Relaxed crystal structures

Gd2UO6 (Immm), relaxed in r2SCAN:
{"group": "Immm", "cell": {"a": 3.853, "b": 5.389, "c": 11.17}, "sites": [["Gd", "4i", 0, 0, 0.3342], ["U", "2a", 0, 0, 0], ["O", "4h", 0, 0.2706, 0.5], ["O", "8l", 0, 0.2388, 0.1544]]}

Li3NiUO5 (Cm), relaxed in r2SCAN:
{"group": "Cm", "cell": {"a": 9.74, "b": 4.403, "c": 6.919, "beta": 137.15}, "sites": [["U", "2a", 0, 0, 0], ["Ni", "2a", 0.4047, 0, 0.2118], ["Li", "2a", 0.1753, 0, 0.6058], ["Li", "2a", 0.5904, 0, 0.7688], ["Li", "2a", 0.8253, 0, 0.4086], ["O", "2a", 0.4942, 0, 0.0116], ["O", "2a", 0.1029, 0, 0.8144], ["O", "2a", 0.3054, 0, 0.3893], ["O", "2a", 0.9046, 0, 0.2023], ["O", "2a", 0.6978, 0, 0.6029]]}

Li3CuUO5 (Cm), relaxed in r2SCAN:
{"group": "Cm", "cell": {"a": 9.382, "b": 4.468, "c": 6.65, "beta": 132.84}, "sites": [["U", "2a", 0, 0, 0], ["Cu", "2a", 0.4244, 0, 0.2312], ["Li", "2a", 0.1838, 0, 0.601], ["Li", "2a", 0.567, 0, 0.7457], ["Li", "2a", 0.8125, 0, 0.3999], ["O", "2a", 0.5015, 0, -0.0066], ["O", "2a", 0.0743, 0, 0.7774], ["O", "2a", 0.2833, 0, 0.3718], ["O", "2a", 0.9145, 0, 0.2117], ["O", "2a", 0.7169, 0, 0.6346]]}
